Relaxed structures from a DFT study of atomic Si adsorbed on Si-terminated IrSi(011) (axes b < a < c)

They can include metastable forms and reference structures, such as a clean host or a free molecule. Learned potentials proposed many of the starting structures, and made any amorphous part.

A slab (Ir48Si49), relaxed in rev-vdW-DF2 with the first 48 atoms held:
97
Lattice="13.176 0 0 -5.5698 11.9409 0 0 0 22.5" pbc="T T F"
Si 6.923 2.416 6
Si -0.296 2.818 6
Si 2.237 5.401 6
Si 8.194 5.803 6
Si -2.449 8.386 6
Si 3.507 8.788 6
Si 6.04 11.371 6
Si -1.179 11.774 6
Ir 0.398 0.6 6.788
Ir 4.62 2.107 6.788
Ir 8.888 3.585 6.788
Ir -0.066 5.092 6.788
Ir 4.201 6.571 6.788
Ir 8.423 8.078 6.788
Ir -0.485 9.556 6.788
Ir 3.737 11.063 6.788
Ir 6.696 0.194 7.05
Ir 10.963 1.672 7.05
Ir 2.009 3.179 7.05
Ir 6.277 4.657 7.05
Ir -2.677 6.164 7.05
Ir 1.59 7.643 7.05
Ir 5.812 9.15 7.05
Ir -3.096 10.628 7.05
Si 2.703 0.961 7.837
Si 8.66 1.364 7.837
Si 11.193 3.947 7.837
Si 3.973 4.349 7.837
Si 6.506 6.932 7.837
Si -0.713 7.334 7.837
Si 1.82 9.917 7.837
Si 7.777 10.319 7.837
Si 12.434 0.724 8.916
Si 5.215 1.126 8.916
Si 7.747 3.709 8.916
Si 0.528 4.111 8.916
Si 3.061 6.694 8.916
Si 9.018 7.096 8.916
Si -1.625 9.68 8.916
Si 4.331 10.082 8.916
Ir 10.131 0.415 9.704
Ir 1.222 1.894 9.704
Ir 5.444 3.401 9.704
Ir 9.712 4.879 9.704
Ir 0.758 6.386 9.704
Ir 5.025 7.864 9.704
Ir -3.929 9.371 9.704
Ir 0.339 10.849 9.704
Ir 7.532 1.508 9.937
Ir -1.371 2.984 9.918
Ir 2.839 4.489 9.919
Ir 7.116 5.967 9.918
Ir -1.828 7.502 9.941
Ir 2.427 8.963 9.925
Ir 6.644 10.462 9.915
Ir -2.27 11.936 9.957
Si 4.818 5.645 10.747
Si 7.321 8.252 10.749
Si 3.519 2.274 10.781
Si 9.52 2.656 10.753
Si -1.172 5.271 10.756
Si 0.151 8.623 10.782
Si 2.637 11.239 10.778
Si -4.567 11.614 10.751
Si -0.747 11.156 11.76
Si 0.129 2.185 11.873
Si 6.141 2.509 11.901
Si 8.625 5.163 11.883
Si 1.467 5.519 11.885
Si 3.916 8.149 11.89
Si -3.219 8.54 11.888
Si 5.282 11.496 11.884
Ir 11.013 1.884 12.616
Ir 2.217 3.3 12.61
Ir 6.306 4.851 12.589
Ir -2.498 6.313 12.614
Ir 1.603 7.86 12.64
Ir 5.982 9.277 12.598
Ir 6.857 0.317 12.663
Ir 8.398 2.916 12.804
Ir -0.466 4.364 12.819
Ir 3.702 5.897 12.812
Ir 8.018 7.343 12.809
Ir 3.348 10.343 12.843
Ir -3.03 10.811 12.806
Ir 7.532 11.86 12.831
Ir -0.988 8.941 12.888
Ir 4.214 1.331 12.977
Si 9.132 0.687 13.433
Si 1.831 1.141 13.436
Si 10.371 4.085 13.415
Si -0.26 6.649 13.442
Si 5.684 7.056 13.401
Si 4.444 3.668 13.463
Si 8.211 9.611 13.479
Si 1.07 10.036 13.517
Si -1.09 11.14 14.313

A slab (Ir48Si49), relaxed in rev-vdW-DF2 with the first 48 atoms held:
97
Lattice="13.176 0 0 -5.5698 11.9409 0 0 0 22.5" pbc="T T F"
Si 6.923 2.416 6
Si -0.296 2.818 6
Si 2.237 5.401 6
Si 8.194 5.803 6
Si -2.449 8.386 6
Si 3.507 8.788 6
Si 6.04 11.371 6
Si -1.179 11.774 6
Ir 0.398 0.6 6.788
Ir 4.62 2.107 6.788
Ir 8.888 3.585 6.788
Ir -0.066 5.092 6.788
Ir 4.201 6.571 6.788
Ir 8.423 8.078 6.788
Ir -0.485 9.556 6.788
Ir 3.737 11.063 6.788
Ir 6.696 0.194 7.05
Ir 10.963 1.672 7.05
Ir 2.009 3.179 7.05
Ir 6.277 4.657 7.05
Ir -2.677 6.164 7.05
Ir 1.59 7.643 7.05
Ir 5.812 9.15 7.05
Ir -3.096 10.628 7.05
Si 2.703 0.961 7.837
Si 8.66 1.364 7.837
Si 11.193 3.947 7.837
Si 3.973 4.349 7.837
Si 6.506 6.932 7.837
Si -0.713 7.334 7.837
Si 1.82 9.917 7.837
Si 7.777 10.319 7.837
Si 12.434 0.724 8.916
Si 5.215 1.126 8.916
Si 7.747 3.709 8.916
Si 0.528 4.111 8.916
Si 3.061 6.694 8.916
Si 9.018 7.096 8.916
Si -1.625 9.68 8.916
Si 4.331 10.082 8.916
Ir 10.131 0.415 9.704
Ir 1.222 1.894 9.704
Ir 5.444 3.401 9.704
Ir 9.712 4.879 9.704
Ir 0.758 6.386 9.704
Ir 5.025 7.864 9.704
Ir -3.929 9.371 9.704
Ir 0.339 10.849 9.704
Ir 3.326 0.022 9.941
Ir -1.376 2.977 9.919
Ir 2.852 4.495 9.924
Ir 7.114 5.97 9.936
Ir -1.846 7.478 9.918
Ir 2.427 8.95 9.914
Ir 6.645 10.466 9.918
Ir 7.531 1.494 9.956
Si -1.166 5.259 10.745
Si 0.138 8.63 10.747
Si 2.64 11.218 10.749
Si 3.505 2.29 10.78
Si 9.504 2.658 10.778
Si 4.825 5.648 10.776
Si 7.313 8.257 10.751
Si -4.543 11.614 10.754
Si 6.178 2.54 11.759
Si 0.133 2.165 11.885
Si 8.606 5.129 11.901
Si 1.482 5.495 11.89
Si 3.936 8.149 11.884
Si -3.215 8.501 11.883
Si -0.718 11.136 11.887
Si 5.284 11.483 11.872
Ir 10.98 1.906 12.606
Ir 2.198 3.277 12.638
Ir -2.518 6.267 12.586
Ir 1.63 7.845 12.596
Ir 5.979 9.279 12.613
Ir -3.041 10.848 12.611
Ir 6.317 4.851 12.66
Ir 6.83 0.327 12.808
Ir -0.469 4.35 12.809
Ir 3.711 5.908 12.841
Ir 8.021 7.347 12.802
Ir -0.982 8.873 12.806
Ir 3.315 10.343 12.828
Ir 7.51 11.866 12.815
Ir 4.272 1.386 12.881
Ir 8.353 2.884 12.974
Si 9.188 0.645 13.437
Si 1.887 1.077 13.441
Si -0.256 6.636 13.4
Si 5.69 7.068 13.432
Si 8.245 9.628 13.414
Si 4.396 3.713 13.516
Si 10.373 4.08 13.463
Si 0.991 10.006 13.479
Si 6.309 2.223 14.314
